Relaxed crystal structures

ZnBe3Se4 (P3m1), relaxed in r2SCAN+rVV10:
{"group": "P3m1", "cell": {"a": 3.715, "c": 12.314}, "sites": [["Zn", "1b", "1/3", "2/3", 0], ["Se", "1b", "1/3", "2/3", 0.1965], ["Be", "1c", "2/3", "1/3", 0.2554], ["Se", "1c", "2/3", "1/3", 0.4371], ["Be", "1b", "1/3", "2/3", 0.497], ["Se", "1b", "1/3", "2/3", 0.6785], ["Be", "1c", "2/3", "1/3", 0.7375], ["Se", "1c", "2/3", "1/3", 0.9179]]}

ZnBe3Se4 (P63mc), relaxed in r2SCAN+rVV10:
{"group": "P6_3mc", "cell": {"a": 7.437, "c": 6.128}, "sites": [["Zn", "2b", "1/3", "2/3", 0], ["Be", "6c", 0.8362, 0.1638, -0.0049], ["Se", "2b", "1/3", "2/3", 0.3946], ["Se", "6c", 0.8416, 0.1584, 0.3611]]}
